Relaxed crystal structures

LiSrPd2As2 (P-3m1), relaxed in r2SCAN:
{"group": "P-3m1", "cell": {"a": 4.315, "c": 7.097}, "sites": [["Li", "1a", 0, 0, 0], ["Sr", "1b", 0, 0, 0.5], ["Pd", "2d", "1/3", "2/3", 0.1542], ["As", "2d", "1/3", "2/3", 0.7881]]}

NdPdAs (P63/mmc), relaxed in r2SCAN:
{"group": "P6_3/mmc", "cell": {"a": 4.352, "c": 7.854}, "sites": [["Nd", "2a", 0, 0, 0], ["Pd", "2c", "1/3", "2/3", 0.25], ["As", "2d", "1/3", "2/3", 0.75]]}

ZrPdAs (Pmmn), relaxed in r2SCAN:
{"group": "Pmmn", "origin": 2, "cell": {"a": 3.908, "b": 19.571, "c": 6.761}, "sites": [["Zr", "2a", 0.25, 0.25, 0.1535], ["Zr", "4e", 0.25, 0.0674, 0.0278], ["Zr", "4e", 0.25, 0.1276, 0.5423], ["Pd", "2b", 0.25, 0.75, 0.5124], ["Pd", "4e", 0.25, 0.5285, 0.6476], ["Pd", "4e", 0.25, 0.6738, 0.1201], ["As", "2a", 0.25, 0.25, 0.7465], ["As", "4e", 0.25, 0.5528, 0.2601], ["As", "4e", 0.25, 0.6515, 0.7572]]}

Ho4Pd3AgAs4 (Pm), relaxed in r2SCAN:
{"group": "Pm", "cell": {"a": 7.049, "b": 4.094, "c": 8.016, "beta": 91.25}, "sites": [["Ho", "1a", 0.0325, 0, 0.1928], ["Ho", "1b", 0.4654, 0.5, 0.7052], ["Ho", "1b", 0.9583, 0.5, 0.8225], ["Ho", "1a", 0.5373, 0, 0.311], ["Ag", "1a", 0.133, 0, 0.567], ["Pd", "1b", 0.3577, 0.5, 0.0682], ["Pd", "1b", 0.8521, 0.5, 0.4471], ["Pd", "1a", 0.6462, 0, 0.9457], ["As", "1a", 0.2461, 0, 0.8891], ["As", "1b", 0.2555, 0.5, 0.3796], ["As", "1b", 0.7516, 0.5, 0.1292], ["As", "1a", 0.7379, 0, 0.6301]]}
